Relaxed structures: amorphous SiO2/HfO2 with an oxide layer of 50% Al and 50% Pa

Each slab has the added oxide between SiO2 below and HfO2 above. Learned potentials melted, quenched and relaxed it. DFT then relaxed only its middle, for up to 12 steps.

A slab (Al4Hf24O112Pa4Si24), relaxed in r2SCAN:
168
Lattice="10.5 0 0 0 10.5 0 0 0 29" pbc="T T F"
O 7.371 4.934 5.186
O 4.651 5.591 5.158
O 1.428 1.684 5.433
O 9.384 2.866 5.428
O 2.756 3.813 5.394
O 6.246 7.569 5.372
O 9.777 0.232 5.697
Si 6.162 5.963 5.675
O 4.251 1.66 5.86
Si 10.389 1.69 6.001
O 6.855 2.518 6.038
Si 8.045 3.649 6.014
Si 3.29 5.213 5.977
O 2.093 6.323 5.989
O 6.211 10.37 5.999
Si 2.782 2.344 6.082
O 8.3 8.687 6.146
O 0.492 8.458 6.336
Si 6.706 8.83 6.319
Si 5.757 1.38 6.473
Si 9.676 9.382 6.581
Si 1.117 7.121 7.027
O 6.214 5.723 7.28
O 8.59 4.231 7.454
O 3.717 4.89 7.507
O 10.267 6.33 7.513
O 10.495 1.789 7.633
O 2.528 2.356 7.701
O 6.161 8.542 7.815
O 5.701 1.542 8.086
O 9.468 9.701 8.152
O 0.676 4.146 8.318
Si 9.78 4.975 8.279
Si 5.046 5.304 8.312
O 2.06 7.514 8.299
O 3.63 9.844 8.352
Si 1.121 2.605 8.475
Si 4.827 0.285 9.045
Si 2.514 8.878 9.103
O 4.878 6.787 9.161
Si 5.945 8.036 9.307
O 1.217 9.828 9.297
O 5.711 4.353 9.437
Si 10.152 9.57 9.569
O 9.146 5.529 9.653
O 5.615 9.573 9.891
O 1.097 2.121 10.02
O 7.303 7.499 10.015
O 4.055 1.229 10.097
O 9.863 8.106 10.141
Si 8.776 6.925 10.413
O 9.648 0.3 10.545
O 2.922 8.466 10.599
Si 6.057 4.115 11.03
Si 0.318 1.291 11.177
O 7.323 3.101 11.275
Si 4.469 1.812 11.546
O 4.698 3.396 11.55
O 5.82 1.028 11.943
O 6.284 5.392 11.99
O 8.866 6.625 11.954
O 1.19 0.272 12.077
O 10.086 2.248 12.234
Si 3.116 8.132 12.161
O 4.593 7.551 12.313
Pa 7.731 1.486 12.629
O 3.271 1.615 12.591
O 1.932 7.145 12.69
O 3.073 9.443 13.12
Si 2.394 0.382 13.157
Al 9.149 5.898 13.441
Hf 5.966 6.71 13.399
O 1.481 4.753 13.691
O 9.325 4.203 13.755
O 7.054 10.268 13.86
Si 1.485 6.353 14.041
O 6.951 2.473 14.197
Pa 0.428 3.073 14.365
O 7.805 6.61 14.353
O 10.415 6.639 14.467
O 1.95 0.943 14.625
O 9.313 1.532 14.659
O 4.636 0.676 14.859
O 5.04 5.874 14.864
O 5.253 8.565 14.95
Si 5.849 10.115 14.965
O 2.492 6.716 15.245
Al 3.392 1.623 15.607
O 2.551 3.211 15.694
Pa 7.944 2.229 16.087
Hf 8.634 7.099 16.131
O 9.834 3.494 16.256
O 6.884 3.922 16.396
Pa 4.258 7.024 16.373
O 6.609 10.478 16.414
O 9.679 8.668 16.472
O 6.9 7.693 16.754
O 4.022 1.903 17.284
O 4.548 5.077 17.535
Hf 2.938 3.675 17.665
O 8.829 5.833 17.741
O 2.778 7.768 17.724
O 8.834 0.72 17.787
O 1.149 2.601 17.869
O 1.464 5.18 17.987
Hf 6.467 9.243 18.096
Hf 10.054 9.55 18.183
O 4.548 9.977 18.19
O 1.472 10.247 18.222
Hf 10.218 4.031 18.273
Hf 6.455 4.489 18.277
O 8.241 3.244 18.41
O 5.442 7.586 18.761
Al 2.97 9.337 18.767
O 8.202 8.652 18.999
Hf 4.668 1.343 19.24
O 5.855 2.944 19.193
O 0.054 7.882 19.235
Hf 1.62 6.626 19.445
Hf 1.384 1.473 19.528
O 3.083 2.706 19.505
Hf 8.478 1.587 19.576
Hf 8.683 6.794 19.571
O 6.654 0.343 19.724
O 10.211 2.732 19.864
O 6.997 5.583 19.909
O 10.077 0.219 20.013
O 10.25 5.456 19.98
O 3.333 5.596 20.02
Al 4.395 7.044 20.009
O 3.086 0.227 20.055
O 3.012 8.136 20.096
O 1.443 1.402 21.662
O 4.938 1.401 21.656
O 8.447 1.404 21.654
O 1.444 6.651 21.659
O 4.941 6.652 21.658
O 8.444 6.654 21.656
O 4.939 4.13 21.847
O 8.441 4.132 21.849
O 1.442 4.129 21.852
O 1.444 9.377 21.85
O 4.94 9.38 21.854
O 8.443 9.384 21.85
Hf 10.195 0 22.143
Hf 3.19 5.249 22.143
Hf 6.69 5.249 22.142
Hf 10.191 5.248 22.142
Hf 3.191 10.498 22.147
Hf 6.691 10.497 22.141
Hf 1.441 2.664 23.244
Hf 4.939 2.663 23.237
Hf 8.441 2.662 23.237
Hf 1.442 7.913 23.241
Hf 4.941 7.912 23.242
Hf 8.443 7.915 23.238
O 3.192 1.375 23.616
O 6.692 1.374 23.607
O 10.191 1.374 23.613
O 3.191 6.624 23.614
O 6.693 6.624 23.61
O 10.192 6.625 23.61
O 3.191 3.816 23.669
O 6.688 3.813 23.663
O 10.189 3.815 23.667
O 3.19 9.065 23.674
O 6.692 9.065 23.667
O 10.192 9.067 23.668

A slab (Al4Hf24O112Pa4Si24), relaxed in r2SCAN:
168
Lattice="10.5 0 0 0 10.5 0 0 0 29" pbc="T T F"
O 0.847 8.879 5.037
O 0.932 1.259 5.253
O 0.265 6.257 5.364
O 2.784 7.264 5.38
Si 1.23 7.497 5.808
Si 0.783 10.255 5.888
O 1.045 3.868 5.958
O 8.918 4.305 6.026
O 5.348 8.243 5.99
O 4.71 5.647 6.117
Si 4.135 7.156 6.237
Si 10.377 4.962 6.271
Si 1.398 2.364 6.382
O 9.794 10.191 6.485
O 8.168 1.87 6.608
O 2.973 2.084 6.684
O 4.761 0.127 6.774
O 6.418 3.913 6.804
O 2.071 10.156 6.907
Si 7.937 3.423 6.981
O 7.31 9.97 6.99
Si 5.804 9.42 7.058
Si 8.584 0.428 7.232
Si 3.33 0.616 7.313
Si 5.347 4.935 7.433
O 1.03 7.616 7.437
O 0.608 2.029 7.763
O 10.328 5.417 7.833
O 3.703 7.353 7.795
O 4.253 4.157 8.342
O 5.888 6.121 8.455
O 8.192 3.64 8.555
Si 0.256 6.779 8.602
O 5.713 8.797 8.562
O 9.165 0.664 8.754
O 3.46 0.611 8.921
Si 4.938 7.411 8.852
Si 10.406 1.737 9.184
Si 9.046 4.546 9.641
O 9.45 6.253 9.624
O 1.353 6.966 9.745
O 10.124 3.208 9.947
Si 4.08 3.845 10.007
O 1.043 1.048 10.14
Si 2.539 0.333 10.257
O 5.102 2.616 10.371
O 4.487 7.593 10.353
O 2.578 3.533 10.51
O 2.16 9.283 10.557
O 8.088 4.65 10.937
O 4.507 5.126 10.973
Si 1.602 7.867 11.043
O 3.532 0.805 11.421
O 6.129 0.284 11.479
Si 5.012 1.491 11.566
Si 4.223 6.59 11.574
O 2.619 6.926 11.932
O 0.281 8.002 11.982
O 8.405 9.381 11.988
O 10.338 4.906 12.204
Pa 1.244 3.279 12.348
Si 8.728 5.183 12.34
Si 7.37 0.047 12.514
O 8.122 1.505 12.537
O 8.489 6.768 12.575
Si 9.264 8.198 12.687
O 5.127 7.076 12.807
O 1.592 1.624 13.022
O 5.186 2.195 12.985
O 8.027 4.177 13.42
Si 8.293 2.589 13.739
O 2.058 4.699 13.892
O 6.933 10.108 14.023
O 9.898 2.503 14.056
O 9.74 8.494 14.185
Pa 1.331 6.83 14.325
Si 4.676 7.148 14.39
O 3.203 7.867 14.407
Al 5.264 2.148 14.7
O 4.471 5.588 14.75
O 7.222 2.151 14.915
O 10.145 5.811 14.851
O 3.403 2.313 15.032
O 5.744 7.749 15.436
O 5.05 0.685 15.819
O 9.267 0.18 15.868
Hf 10.475 1.885 15.936
O 5.441 3.482 15.888
Pa 3.295 4.284 15.876
O 0.807 8.075 16.047
Al 9.737 8.944 15.96
Al 9.358 5.125 16.201
O 2.145 6.121 16.207
Pa 6.933 10.239 16.176
O 9.06 3.405 16.299
O 1.603 0.658 16.416
Al 3.373 1.167 16.499
O 8.067 8.453 16.511
O 1.237 3.436 16.567
O 7.659 5.489 16.556
Hf 7.132 3.437 16.918
Hf 6.453 6.987 17.256
O 7.317 1.537 17.585
O 3.536 2.694 17.599
O 5.079 5.57 17.667
O 10.116 5.617 17.723
O 5.745 8.876 17.803
Hf 1.147 7.056 17.869
O 10.242 8.957 17.88
O 3.505 0.12 18.012
O 10.229 1.696 18.018
Hf 1.315 10.386 18.342
O 2.249 5.462 18.567
Hf 1.352 3.374 18.661
O 2.318 8.52 18.727
O 7.931 3.718 18.891
O 7.819 7.042 18.989
Hf 4.314 9.01 19.218
O 1.917 1.5 19.326
Hf 8.708 1.699 19.301
Hf 4.08 5.199 19.446
Hf 8.998 5.406 19.447
O 7.888 10.396 19.387
Hf 3.946 1.905 19.466
Hf 9.003 8.806 19.477
O 5.247 3.535 19.851
O 10.327 3.737 19.898
O 4.864 7.112 19.874
O 10.378 7.054 19.855
O 10.422 10.413 19.943
O 5.046 0.195 19.991
O 2.801 3.613 19.989
O 3.926 1.86 21.555
O 9.173 1.858 21.551
O 3.921 5.352 21.557
O 9.17 5.352 21.558
O 9.173 8.849 21.556
O 3.924 8.851 21.558
O 6.45 1.853 21.747
O 1.199 1.855 21.751
O 1.196 5.354 21.76
O 6.448 5.352 21.754
O 1.199 8.851 21.754
O 6.449 8.852 21.751
Hf 0.087 0.103 22.038
Hf 5.337 0.103 22.04
Hf 0.083 3.603 22.044
Hf 5.333 3.602 22.039
Hf 0.084 7.102 22.047
Hf 5.334 7.1 22.041
Hf 2.671 1.854 23.139
Hf 7.921 1.854 23.135
Hf 2.67 5.351 23.143
Hf 7.919 5.351 23.142
Hf 2.67 8.851 23.142
Hf 7.919 8.851 23.139
O 3.964 0.105 23.51
O 9.213 0.105 23.505
O 3.962 3.602 23.513
O 9.212 3.602 23.515
O 3.961 7.102 23.512
O 9.211 7.103 23.517
O 1.524 0.104 23.565
O 6.773 0.105 23.565
O 1.521 3.601 23.571
O 6.771 3.601 23.564
O 1.521 7.105 23.574
O 6.771 7.103 23.567
